Relaxed point defects in VFeB6 (Pmn21)

Each is one defect in a periodic cell, named by the atoms that it adds and removes. Nearby atoms may have rearranged, and its site needn't be the most stable one. Unless it was free, the lattice is the bulk crystal's, which may come from another functional.

Cu in place of one V atom (B288CuFe48V47), relaxed in r2SCAN:
384
Lattice="-8.9814 0 5.2297 8.9814 0 5.2297 0 30.1548 0" pbc="T T T"
Fe 0.001 1.133 0.003
Fe 0.001 5.629 0.015
V 0.001 10.492 0.045
V 0.001 13.575 0.082
V 0.001 16.557 0.072
Cu -0.001 19.563 0.43
B -1.496 4.506 0.971
B 1.498 4.506 0.971
B -1.496 9.096 0.969
B 1.497 9.096 0.969
B -1.495 12.063 0.955
B 1.497 12.063 0.955
B -1.498 15.065 0.955
B 1.499 15.065 0.955
B -1.501 18.04 0.954
B 1.502 18.04 0.954
B -1.506 21.047 0.963
B 1.507 21.046 0.963
B -1.499 25.604 0.975
B 1.501 25.604 0.975
B -1.496 30.148 0.981
B 1.497 30.148 0.982
B 0.001 2.249 1.642
B 0.001 27.881 1.64
B 0.001 6.747 1.658
B 0.001 23.307 1.674
B -2.992 12.082 1.826
B 0.001 12.083 1.825
B 2.994 12.082 1.826
B -2.994 15.074 1.83
B 0.001 15.076 1.831
B 2.995 15.074 1.83
B -2.993 18.088 1.834
B 2.994 18.088 1.833
B -2.993 4.877 1.937
B 0.001 4.877 1.937
B 2.994 4.877 1.937
B -2.993 9.207 1.856
B 0.001 9.208 1.856
B 2.994 9.207 1.856
B 0.001 18.044 1.854
B -2.995 21.351 1.874
B 0.001 21.407 1.895
B 2.996 21.351 1.874
B -2.993 26.029 1.937
B 0.001 26.027 1.937
B 2.995 26.029 1.937
B -2.993 0.398 1.951
B 0.001 0.398 1.951
B 2.994 0.398 1.951
Fe -1.496 3.384 2.613
Fe 1.498 3.385 2.613
Fe -1.497 7.809 2.581
Fe 1.498 7.809 2.581
Fe -4.491 24.534 2.632
Fe -1.496 24.529 2.632
Fe 1.497 24.529 2.632
Fe 4.492 24.534 2.632
Fe -4.49 29.028 2.618
Fe -1.496 29.029 2.617
Fe 1.498 29.029 2.617
Fe 4.492 29.028 2.618
V -4.489 10.636 2.71
V -1.496 10.633 2.711
V 1.498 10.633 2.711
V 4.491 10.636 2.71
V -4.488 13.584 2.701
V -1.497 13.583 2.701
V 1.498 13.584 2.701
V 4.49 13.585 2.701
V -4.491 16.591 2.702
V -1.504 16.581 2.704
V 1.506 16.581 2.704
V 4.492 16.591 2.702
V -4.49 19.665 2.67
V -1.52 19.657 2.707
V 1.521 19.658 2.707
V 4.491 19.665 2.67
B -2.993 1.866 3.287
B 0.001 1.866 3.287
B 2.994 1.866 3.287
B -2.993 6.387 3.318
B 0.001 6.387 3.318
B 2.994 6.387 3.318
B -2.995 23.043 3.308
B 0.001 23.018 3.299
B 2.997 23.043 3.308
B -2.993 27.515 3.289
B 0.001 27.515 3.289
B 2.994 27.515 3.288
B -5.987 0.013 3.597
B -2.993 0.013 3.597
B 0.001 0.013 3.597
B 2.994 0.013 3.597
B 5.988 0.013 3.597
B -5.987 4.558 3.589
B -2.993 4.558 3.589
B 0.001 4.558 3.589
B 2.994 4.558 3.589
B 5.988 4.558 3.589
B -5.987 9.14 3.569
B -2.993 9.139 3.569
B 0.001 9.14 3.569
B 2.995 9.139 3.569
B 5.988 9.14 3.569
B -5.987 12.092 3.567
B -2.993 12.091 3.568
B 0.001 12.091 3.566
B 2.994 12.091 3.568
B 5.988 12.092 3.567
B -5.986 15.076 3.569
B -2.994 15.074 3.572
B 0.001 15.074 3.572
B 2.995 15.074 3.572
B 5.987 15.076 3.569
B -5.991 18.083 3.575
B -2.998 18.083 3.575
B 0.001 18.081 3.579
B 2.999 18.083 3.575
B 5.993 18.083 3.574
B -5.994 21.051 3.595
B -2.997 21.068 3.59
B 0.001 21.058 3.597
B 2.998 21.068 3.59
B 5.995 21.051 3.595
B -5.986 25.655 3.587
B -2.993 25.655 3.587
B 0.001 25.655 3.587
B 2.994 25.655 3.587
B 5.988 25.655 3.587
B -4.49 2.28 4.254
B -1.496 2.28 4.254
B 1.498 2.28 4.254
B 4.491 2.28 4.254
B -4.49 6.875 4.295
B -1.496 6.876 4.295
B 1.497 6.876 4.295
B 4.491 6.875 4.295
B -4.491 23.415 4.274
B -1.495 23.409 4.272
B 1.496 23.409 4.271
B 4.492 23.415 4.274
B -4.49 27.912 4.257
B -1.496 27.912 4.257
B 1.498 27.912 4.257
B 4.491 27.912 4.257
B -7.484 12.06 4.446
B -4.49 12.058 4.447
B -1.497 12.058 4.446
B 1.498 12.058 4.446
B 4.492 12.058 4.447
B 7.486 12.06 4.446
B -7.482 15.069 4.441
B -4.49 15.066 4.445
B -1.497 15.066 4.445
B 1.499 15.066 4.445
B 4.492 15.066 4.445
B 7.483 15.069 4.441
B -7.492 18.076 4.435
B -4.494 18.063 4.445
B -1.498 18.059 4.447
B 1.499 18.059 4.447
B 4.495 18.063 4.445
B 7.494 18.076 4.435
B -7.484 8.8 4.483
B -4.49 8.8 4.483
B -1.496 8.801 4.483
B 1.498 8.801 4.483
B 4.491 8.8 4.483
B 7.485 8.8 4.483
B -7.5 20.938 4.492
B 7.501 20.939 4.492
B -4.488 20.951 4.478
B -1.499 20.952 4.484
B 1.501 20.952 4.484
B 4.489 20.951 4.478
B -7.484 4.133 4.551
B -4.49 4.132 4.551
B -1.496 4.133 4.551
B 1.497 4.132 4.551
B 4.491 4.132 4.551
B 7.485 4.133 4.551
B -7.481 25.284 4.553
B -4.491 25.285 4.553
B -1.495 25.282 4.553
B 1.496 25.282 4.553
B 4.492 25.285 4.553
B 7.482 25.284 4.553
B -7.484 29.763 4.565
B -4.49 29.763 4.565
B -1.496 29.763 4.565
B 1.497 29.763 4.565
B 4.491 29.763 4.565
B 7.485 29.764 4.565
Fe -5.987 1.132 5.232
Fe -2.993 1.133 5.232
Fe 0.001 1.133 5.232
Fe 2.994 1.133 5.232
Fe 5.988 1.132 5.232
Fe -5.987 5.629 5.245
Fe -2.993 5.629 5.245
Fe 0.001 5.629 5.245
Fe 2.995 5.629 5.245
Fe 5.988 5.629 5.245
Fe -5.979 22.351 5.198
Fe -2.993 22.358 5.198
Fe 0.001 22.352 5.211
Fe 2.994 22.358 5.197
Fe 5.98 22.352 5.198
Fe -5.987 26.779 5.228
Fe -2.993 26.777 5.228
Fe 0.001 26.777 5.229
Fe 2.994 26.777 5.228
Fe 5.988 26.779 5.228
V -5.987 10.49 5.278
V -2.993 10.489 5.275
V 0.001 10.494 5.278
V 2.994 10.489 5.275
V 5.988 10.49 5.278
V -5.986 13.553 5.312
V -2.995 13.552 5.315
V 0.001 13.553 5.31
V 2.997 13.552 5.315
V 5.987 13.553 5.312
V -5.985 16.552 5.316
V -2.992 16.554 5.313
V 0.001 16.558 5.318
V 2.993 16.554 5.313
V 5.986 16.551 5.316
V -5.99 19.522 5.33
V -3 19.502 5.326
V 0.001 19.512 5.322
V 3.001 19.502 5.326
V 5.991 19.521 5.33
B -7.484 2.645 5.903
B -4.49 2.645 5.903
B -1.496 2.645 5.903
B 1.497 2.645 5.903
B 4.491 2.645 5.903
B 7.485 2.645 5.903
B -7.484 7.121 5.919
B -4.49 7.122 5.919
B -1.496 7.121 5.919
B 1.498 7.121 5.919
B 4.491 7.122 5.919
B 7.485 7.121 5.919
B -7.479 23.779 5.928
B -4.49 23.773 5.936
B -1.499 23.774 5.931
B 1.5 23.774 5.931
B 4.491 23.773 5.936
B 7.48 23.779 5.928
B -7.484 28.296 5.903
B -4.49 28.295 5.903
B -1.496 28.295 5.903
B 1.497 28.295 5.903
B 4.491 28.295 5.903
B 7.485 28.296 5.903
B -4.49 4.506 6.201
B -1.496 4.506 6.201
B 1.498 4.506 6.201
B 4.491 4.506 6.201
B -4.49 9.095 6.199
B -1.497 9.097 6.199
B 1.498 9.097 6.199
B 4.491 9.095 6.199
B -4.49 12.06 6.185
B -1.497 12.06 6.186
B 1.498 12.06 6.186
B 4.492 12.06 6.185
B -4.49 15.063 6.185
B -1.497 15.063 6.184
B 1.498 15.063 6.184
B 4.491 15.063 6.185
B -4.49 18.055 6.185
B -1.497 18.051 6.185
B 1.498 18.051 6.185
B 4.491 18.055 6.185
B -4.482 21.019 6.193
B -1.499 21.018 6.187
B 1.501 21.018 6.187
B 4.483 21.019 6.193
B -4.49 25.601 6.204
B -1.496 25.602 6.204
B 1.498 25.602 6.204
B 4.491 25.601 6.204
B -4.49 30.148 6.211
B -1.496 30.148 6.211
B 1.497 30.148 6.211
B 4.491 30.148 6.211
B -5.987 2.249 6.871
B -2.993 2.248 6.871
B 0.001 2.249 6.871
B 2.994 2.248 6.871
B 5.988 2.248 6.871
B -5.987 6.747 6.888
B -2.993 6.747 6.888
B 0.001 6.747 6.888
B 2.994 6.747 6.888
B 5.988 6.747 6.888
B -5.985 23.277 6.912
B -2.994 23.282 6.913
B 0.001 23.302 6.906
B 2.995 23.282 6.913
B 5.986 23.277 6.912
B -5.987 27.882 6.87
B -2.993 27.881 6.87
B 0.001 27.882 6.87
B 2.994 27.881 6.87
B 5.988 27.882 6.87
B -2.994 9.208 7.085
B 0.001 9.207 7.086
B 2.995 9.208 7.085
B -2.993 12.081 7.055
B 0.001 12.081 7.055
B 2.994 12.081 7.055
B -2.993 15.074 7.058
B 0.001 15.072 7.056
B 2.994 15.074 7.058
B -2.995 18.087 7.065
B 0.001 18.086 7.062
B 2.996 18.087 7.065
B 0.001 21.338 7.092
B -2.99 21.366 7.111
B 2.991 21.365 7.111
B -2.993 0.397 7.18
B 0.001 0.398 7.18
B 2.994 0.397 7.18
B -2.993 4.877 7.167
B 0.001 4.877 7.167
B 2.994 4.877 7.167
B -2.993 26.028 7.167
B 0.001 26.028 7.168
B 2.994 26.028 7.167
Fe -4.49 3.384 7.842
Fe -1.496 3.384 7.842
Fe 1.498 3.384 7.842
Fe 4.491 3.384 7.842
Fe -4.49 7.808 7.811
Fe -1.497 7.809 7.811
Fe 1.498 7.809 7.811
Fe 4.491 7.808 7.811
Fe -1.496 29.029 7.848
Fe 1.498 29.029 7.848
V -1.495 10.633 7.94
V 1.497 10.633 7.94
V -1.496 13.583 7.931
V 1.497 13.583 7.931
V -1.5 16.58 7.921
V 1.502 16.58 7.921
V -1.498 19.659 7.893
V 1.499 19.659 7.893
Fe -1.497 24.528 7.861
Fe 1.498 24.528 7.861
B -2.993 1.866 8.517
B 0.001 1.866 8.517
B 2.994 1.866 8.517
B -2.993 6.387 8.548
B 0.001 6.387 8.548
B 2.995 6.387 8.548
B -2.992 23.024 8.535
B 0.001 23.038 8.537
B 2.994 23.024 8.536
B -2.993 27.516 8.518
B 0.001 27.514 8.518
B 2.994 27.516 8.518
B 0.001 0.013 8.826
B 0.001 4.558 8.818
B 0.001 9.139 8.799
B 0.001 12.094 8.797
B 0.001 15.077 8.795
B 0.001 18.104 8.793
B 0.001 21.086 8.806
B 0.001 25.653 8.818
B -1.496 2.28 9.484
B 1.497 2.28 9.484
B -1.496 6.875 9.525
B 1.497 6.875 9.525
B -1.499 23.409 9.504
B 1.5 23.41 9.503
B -1.496 27.912 9.487
B 1.497 27.912 9.487
Fe 0.001 22.381 10.431
Fe 0.001 26.777 10.458

Cu in place of one Fe atom (B288CuFe47V48), relaxed in r2SCAN:
384
Lattice="-8.9814 0 5.2297 8.9814 0 5.2297 0 30.1548 0" pbc="T T T"
Cu -0.003 1.171 0.008
Fe 0.001 5.655 0.025
V 0 10.502 0.051
V 0 13.562 0.084
V 0 16.563 0.085
V 0 19.513 0.094
B -1.514 4.543 0.984
B 1.516 4.543 0.984
B -1.497 9.104 0.972
B 1.497 9.104 0.972
B -1.497 12.07 0.958
B 1.497 12.07 0.958
B -1.497 15.072 0.956
B 1.497 15.072 0.956
B -1.497 18.056 0.951
B 1.497 18.056 0.951
B -1.496 21.007 0.954
B 1.497 21.007 0.954
B -1.496 25.587 0.972
B 1.499 25.587 0.972
B -1.505 30.128 0.989
B 1.507 30.129 0.989
B 0.002 2.292 1.624
B 0.001 27.866 1.633
B 0.001 6.763 1.667
B 0.001 23.271 1.68
B -2.994 12.091 1.828
B 0 12.091 1.828
B 2.994 12.091 1.828
B -2.994 15.082 1.83
B 0 15.082 1.83
B 2.994 15.082 1.83
B -2.994 18.09 1.831
B 0 18.09 1.831
B 2.994 18.09 1.831
B -2.985 0.397 1.948
B 2.988 0.397 1.948
B -2.997 4.904 1.949
B 2.999 4.905 1.949
B -2.994 9.218 1.86
B 0 9.218 1.86
B 2.995 9.218 1.86
B -2.993 21.346 1.868
B 0 21.346 1.868
B 2.994 21.346 1.868
B -2.992 26.013 1.934
B 0.001 26.013 1.936
B 2.994 26.013 1.934
B 0.002 0.396 2
B 0.001 4.904 1.951
Fe -4.49 3.392 2.617
Fe -1.504 3.412 2.624
Fe 1.506 3.412 2.624
Fe 4.492 3.393 2.617
Fe -1.497 7.826 2.59
Fe 1.498 7.826 2.59
Fe -4.489 24.509 2.629
Fe -1.497 24.516 2.629
Fe 1.499 24.516 2.629
Fe 4.491 24.509 2.629
Fe -4.487 29.016 2.621
Fe -1.498 29.014 2.625
Fe 1.5 29.014 2.625
Fe 4.489 29.016 2.621
V -4.49 10.644 2.711
V -1.496 10.644 2.712
V 1.497 10.644 2.712
V 4.491 10.644 2.712
V -4.491 13.595 2.701
V -1.497 13.594 2.701
V 1.497 13.594 2.701
V 4.491 13.595 2.701
V -4.49 16.595 2.697
V -1.497 16.595 2.697
V 1.497 16.595 2.697
V 4.491 16.595 2.697
V -4.491 19.656 2.662
V -1.496 19.656 2.661
V 1.497 19.656 2.661
V 4.491 19.656 2.662
B 0.001 1.836 3.266
B -2.988 1.868 3.289
B 2.99 1.868 3.289
B -2.994 6.398 3.324
B 0.001 6.397 3.326
B 2.996 6.398 3.324
B -2.993 23.022 3.304
B 0.001 23.025 3.304
B 2.994 23.022 3.304
B -2.989 27.508 3.288
B 0.001 27.504 3.285
B 2.991 27.508 3.288
B -2.992 0.015 3.598
B 0.001 0.002 3.618
B 2.994 0.015 3.598
B -5.991 4.569 3.599
B -2.991 4.567 3.599
B 0.001 4.564 3.598
B 2.994 4.567 3.599
B 5.993 4.569 3.599
B -5.988 9.151 3.574
B -2.993 9.152 3.573
B 0 9.151 3.574
B 2.994 9.152 3.573
B 5.988 9.151 3.573
B -5.987 12.101 3.568
B -2.994 12.101 3.568
B 0 12.101 3.568
B 2.994 12.101 3.568
B 5.988 12.101 3.568
B -5.987 15.085 3.571
B -2.994 15.085 3.571
B 0 15.085 3.571
B 2.994 15.085 3.571
B 5.988 15.085 3.571
B -5.987 18.087 3.57
B -2.994 18.087 3.57
B 0 18.087 3.57
B 2.994 18.087 3.57
B 5.988 18.087 3.57
B -5.987 21.052 3.583
B -2.993 21.053 3.583
B 0 21.053 3.583
B 2.994 21.053 3.583
B 5.988 21.052 3.583
B -5.983 25.63 3.584
B -2.993 25.642 3.584
B 0.001 25.645 3.585
B 2.994 25.642 3.584
B 5.985 25.63 3.584
B -5.996 30.145 3.607
B 5.999 30.145 3.607
B -1.488 2.276 4.249
B 1.49 2.276 4.249
B -4.489 2.283 4.258
B 4.492 2.283 4.257
B -4.487 6.89 4.3
B -1.496 6.884 4.301
B 1.498 6.884 4.301
B 4.489 6.89 4.3
B -4.489 23.397 4.274
B -1.496 23.402 4.273
B 1.497 23.402 4.273
B 4.49 23.397 4.274
B -4.491 27.9 4.257
B -1.495 27.903 4.261
B 1.497 27.903 4.261
B 4.494 27.899 4.256
B -7.484 12.067 4.448
B -4.49 12.067 4.448
B -1.497 12.067 4.448
B 1.497 12.067 4.448
B 4.491 12.067 4.448
B 7.485 12.067 4.448
B -7.484 15.075 4.445
B -4.491 15.075 4.445
B -1.497 15.075 4.445
B 1.497 15.075 4.445
B 4.491 15.075 4.445
B 7.485 15.075 4.445
B -7.484 18.066 4.441
B -4.49 18.066 4.441
B -1.497 18.066 4.441
B 1.497 18.066 4.441
B 4.491 18.066 4.441
B 7.485 18.066 4.441
B -7.484 8.812 4.487
B -4.489 8.812 4.488
B -1.497 8.811 4.488
B 1.497 8.811 4.488
B 4.49 8.812 4.488
B 7.485 8.812 4.487
B -7.484 20.939 4.471
B -4.49 20.939 4.471
B -1.496 20.939 4.471
B 1.497 20.939 4.471
B 4.491 20.939 4.471
B 7.485 20.939 4.471
B -7.484 4.143 4.576
B -4.49 4.142 4.556
B -1.494 4.135 4.559
B 1.496 4.135 4.559
B 4.492 4.142 4.556
B 7.486 4.143 4.576
B -7.482 25.264 4.552
B -4.486 25.263 4.551
B -1.495 25.271 4.551
B 1.497 25.271 4.551
B 4.487 25.263 4.551
B 7.484 25.264 4.553
B -7.475 29.663 4.578
B 7.477 29.662 4.578
B -4.494 29.759 4.565
B -1.496 29.755 4.579
B 1.498 29.755 4.579
B 4.496 29.759 4.565
Fe -5.98 1.134 5.237
Fe -2.994 1.131 5.236
Fe 0.001 1.13 5.236
Fe 2.996 1.131 5.236
Fe 5.98 1.135 5.237
Fe -5.987 22.335 5.197
Fe -2.991 22.334 5.197
Fe 0.001 22.337 5.196
Fe 2.992 22.334 5.197
Fe 5.988 22.335 5.197
Fe -5.968 26.736 5.228
Fe 5.97 26.736 5.228
Fe -2.995 26.761 5.225
Fe 0.001 26.761 5.226
Fe 2.998 26.761 5.225
Fe -2.996 5.642 5.254
Fe 0.001 5.642 5.253
Fe 2.998 5.642 5.254
Fe -5.973 5.663 5.252
Fe 5.975 5.663 5.252
V -5.987 10.501 5.281
V -2.993 10.502 5.281
V 0 10.501 5.281
V 2.994 10.502 5.281
V 5.988 10.501 5.281
V -5.987 13.562 5.314
V -2.994 13.562 5.313
V 0 13.562 5.314
V 2.994 13.562 5.313
V 5.988 13.562 5.314
V -5.988 16.563 5.315
V -2.994 16.563 5.315
V 0 16.563 5.315
V 2.994 16.563 5.315
V 5.988 16.563 5.315
V -5.987 19.512 5.324
V -2.994 19.513 5.324
V 0 19.512 5.324
V 2.994 19.513 5.324
V 5.988 19.513 5.324
B -4.492 2.648 5.909
B 4.495 2.648 5.909
B -7.464 2.735 5.899
B -1.495 2.653 5.897
B 1.497 2.652 5.897
B 7.466 2.736 5.898
B -7.483 7.139 5.925
B -4.486 7.14 5.926
B -1.496 7.13 5.926
B 1.497 7.129 5.926
B 4.488 7.14 5.926
B 7.484 7.139 5.925
B -7.484 23.756 5.933
B -4.488 23.754 5.933
B -1.496 23.758 5.933
B 1.498 23.759 5.933
B 4.489 23.754 5.933
B 7.485 23.756 5.933
B -7.491 28.288 5.883
B -4.49 28.281 5.907
B -1.493 28.289 5.904
B 1.496 28.289 5.904
B 4.493 28.281 5.907
B 7.493 28.288 5.882
B -4.491 4.515 6.209
B -1.495 4.515 6.205
B 1.497 4.515 6.205
B 4.493 4.515 6.209
B -4.489 9.104 6.201
B -1.496 9.102 6.202
B 1.497 9.102 6.202
B 4.49 9.104 6.201
B -4.49 12.07 6.187
B -1.497 12.07 6.187
B 1.497 12.07 6.187
B 4.491 12.07 6.187
B -4.491 15.072 6.186
B -1.497 15.072 6.186
B 1.497 15.072 6.186
B 4.491 15.072 6.186
B -4.491 18.056 6.181
B -1.497 18.056 6.181
B 1.497 18.056 6.181
B 4.491 18.056 6.181
B -4.49 21.007 6.184
B -1.496 21.007 6.183
B 1.497 21.007 6.183
B 4.491 21.007 6.184
B -4.487 25.582 6.204
B -1.496 25.589 6.203
B 1.498 25.589 6.203
B 4.489 25.582 6.204
B -4.49 30.141 6.215
B -1.486 30.15 6.226
B 1.488 30.15 6.226
B 4.493 30.141 6.215
B -2.992 2.245 6.876
B 2.994 2.245 6.876
B -5.993 2.266 6.871
B 0.001 2.257 6.858
B 5.995 2.266 6.871
B -5.983 6.769 6.896
B -2.993 6.756 6.896
B 0.001 6.754 6.895
B 2.994 6.756 6.896
B 5.985 6.769 6.896
B -5.987 23.27 6.909
B -2.993 23.268 6.91
B 0.001 23.27 6.909
B 2.994 23.268 6.91
B 5.989 23.27 6.909
B -5.995 27.868 6.864
B -2.991 27.869 6.868
B 0.001 27.872 6.869
B 2.994 27.868 6.867
B 5.998 27.867 6.864
B -2.992 9.218 7.09
B 0 9.216 7.09
B 2.993 9.218 7.09
B -2.994 12.091 7.058
B 0 12.091 7.058
B 2.994 12.091 7.058
B -2.994 15.082 7.06
B 0 15.082 7.06
B 2.994 15.082 7.06
B -2.994 18.09 7.061
B 0 18.09 7.061
B 2.994 18.09 7.061
B -2.993 21.345 7.097
B 0 21.346 7.098
B 2.994 21.345 7.097
B -2.988 0.394 7.188
B 0.001 0.428 7.218
B 2.99 0.394 7.188
B -2.991 4.883 7.175
B 0.001 4.885 7.176
B 2.993 4.883 7.175
B -2.993 26.012 7.165
B 0.001 26.013 7.162
B 2.996 26.012 7.165
Fe -1.498 3.399 7.844
Fe 1.5 3.398 7.844
Fe -4.487 7.828 7.82
Fe -1.496 7.821 7.817
Fe 1.497 7.821 7.817
Fe 4.489 7.828 7.819
Fe -1.505 28.999 7.841
Fe 1.508 28.999 7.841
V -1.496 10.645 7.941
V 1.497 10.645 7.941
V -1.497 13.594 7.931
V 1.497 13.594 7.931
V -1.497 16.595 7.927
V 1.497 16.595 7.927
V -1.496 19.656 7.891
V 1.497 19.656 7.891
Fe -1.497 24.512 7.859
Fe 1.498 24.512 7.859
B -2.99 1.861 8.523
B 0.002 1.86 8.471
B 2.993 1.861 8.523
B -2.993 23.023 8.534
B 0.001 23.024 8.534
B 2.995 23.023 8.534
B -2.995 27.484 8.516
B 0.001 27.487 8.512
B 2.997 27.484 8.516
B -2.993 6.4 8.556
B 0.001 6.399 8.554
B 2.995 6.399 8.556
B 0.001 4.571 8.832
B 0 9.15 8.803
B 0 12.101 8.798
B 0 15.085 8.801
B 0 18.087 8.8
B 0 21.052 8.813
B 0.001 25.637 8.812
B 0.002 30.13 8.873
B -1.518 2.301 9.477
B 1.52 2.301 9.477
B -1.497 6.888 9.531
B 1.498 6.888 9.531
B -1.496 23.398 9.503
B 1.497 23.399 9.503
B -1.519 27.872 9.481
B 1.521 27.872 9.481
Fe 0.001 22.334 10.427
Fe 0.001 26.747 10.451
